Relaxed crystal structures

Pd2ZrAl (P63/mmc), relaxed in r2SCAN:
{"group": "P6_3/mmc", "cell": {"a": 4.282, "c": 8.601}, "sites": [["Pd", "4f", "1/3", "2/3", 0.5853], ["Zr", "2c", "1/3", "2/3", 0.25], ["Al", "2a", 0, 0, 0]]}

Ni2ZrAl (P63/mmc), relaxed in r2SCAN:
{"group": "P6_3/mmc", "cell": {"a": 4.07, "c": 8.071}, "sites": [["Ni", "4f", "1/3", "2/3", 0.5832], ["Zr", "2c", "1/3", "2/3", 0.25], ["Al", "2a", 0, 0, 0]]}

Ni2TiAl (P63/mmc), relaxed in r2SCAN:
{"group": "P6_3/mmc", "cell": {"a": 3.989, "c": 7.577}, "sites": [["Ni", "4f", "1/3", "2/3", 0.5864], ["Ti", "2c", "1/3", "2/3", 0.25], ["Al", "2a", 0, 0, 0]]}

Ni2ZrGa (P63/mmc), relaxed in r2SCAN:
{"group": "P6_3/mmc", "cell": {"a": 4.061, "c": 8.049}, "sites": [["Ni", "4f", "1/3", "2/3", 0.584], ["Zr", "2c", "1/3", "2/3", 0.25], ["Ga", "2a", 0, 0, 0]]}

Pd2TiAl (P63/mmc), relaxed in r2SCAN:
{"group": "P6_3/mmc", "cell": {"a": 4.206, "c": 8.243}, "sites": [["Pd", "4f", "1/3", "2/3", 0.5865], ["Ti", "2c", "1/3", "2/3", 0.25], ["Al", "2a", 0, 0, 0]]}

Pd2ZrAl (P63/mmc), relaxed in r2SCAN:
{"group": "P6_3/mmc", "cell": {"a": 4.35, "c": 16.551}, "sites": [["Zr", "2a", 0, 0, 0], ["Zr", "2c", "1/3", "2/3", 0.25], ["Pd", "4f", "1/3", "2/3", 0.0771], ["Pd", "4e", 0, 0, 0.166], ["Al", "4f", "2/3", "1/3", 0.1186]]}

Ni2ZrAl (P63/mmc), no spin, relaxed in r2SCAN:
{"group": "P6_3/mmc", "cell": {"a": 4.133, "c": 15.546}, "sites": [["Zr", "2a", 0, 0, 0], ["Zr", "2c", "1/3", "2/3", 0.25], ["Ni", "4f", "1/3", "2/3", 0.0794], ["Ni", "4e", 0, 0, 0.1657], ["Al", "4f", "2/3", "1/3", 0.1204]]}

Pd2ZrAl (R-3m), relaxed in r2SCAN:
{"group": "R-3m", "cell": {"a": 4.329, "c": 37.709}, "sites": [["Zr", "3a", 0, 0, 0], ["Zr", "6c", 0, 0, 0.223], ["Pd", "6c", 0, 0, 0.299], ["Pd", "6c", 0, 0, 0.0735], ["Pd", "6c", 0, 0, 0.1478], ["Al", "6c", 0, 0, 0.3856], ["Al", "3b", 0, 0, 0.5]]}

Pd2HfAl (P63/mmc), no spin, relaxed in r2SCAN:
{"group": "P6_3/mmc", "cell": {"a": 4.338, "c": 16.38}, "sites": [["Hf", "2a", 0, 0, 0], ["Hf", "2c", "1/3", "2/3", 0.25], ["Pd", "4f", "1/3", "2/3", 0.0754], ["Pd", "4e", 0, 0, 0.1662], ["Al", "4f", "2/3", "1/3", 0.1183]]}

Pd2TiAl (P63/mmc), no spin, relaxed in r2SCAN:
{"group": "P6_3/mmc", "cell": {"a": 4.283, "c": 15.527}, "sites": [["Ti", "2a", 0, 0, 0], ["Ti", "2c", "1/3", "2/3", 0.25], ["Pd", "4f", "1/3", "2/3", 0.065], ["Pd", "4e", 0, 0, 0.1639], ["Al", "4f", "2/3", "1/3", 0.1209]]}

Pd2ZrAl (R-3m), no spin, relaxed in r2SCAN:
{"group": "R-3m", "cell": {"a": 4.35, "c": 49.607}, "sites": [["Zr", "6c", 0, 0, 0.2929], ["Zr", "6c", 0, 0, 0.1238], ["Pd", "6c", 0, 0, 0.3492], ["Pd", "6c", 0, 0, 0.0662], ["Pd", "6c", 0, 0, 0.2373], ["Pd", "6c", 0, 0, 0.1809], ["Al", "3a", 0, 0, 0], ["Al", "3b", 0, 0, 0.5], ["Al", "6c", 0, 0, 0.4131]]}

Pd2ZrAl (R-3m), relaxed in r2SCAN:
{"group": "R-3m", "cell": {"a": 4.35, "c": 49.607}, "sites": [["Zr", "6c", 0, 0, 0.2929], ["Zr", "6c", 0, 0, 0.1238], ["Pd", "6c", 0, 0, 0.3492], ["Pd", "6c", 0, 0, 0.0662], ["Pd", "6c", 0, 0, 0.2373], ["Pd", "6c", 0, 0, 0.1809], ["Al", "3a", 0, 0, 0], ["Al", "3b", 0, 0, 0.5], ["Al", "6c", 0, 0, 0.4131]]}
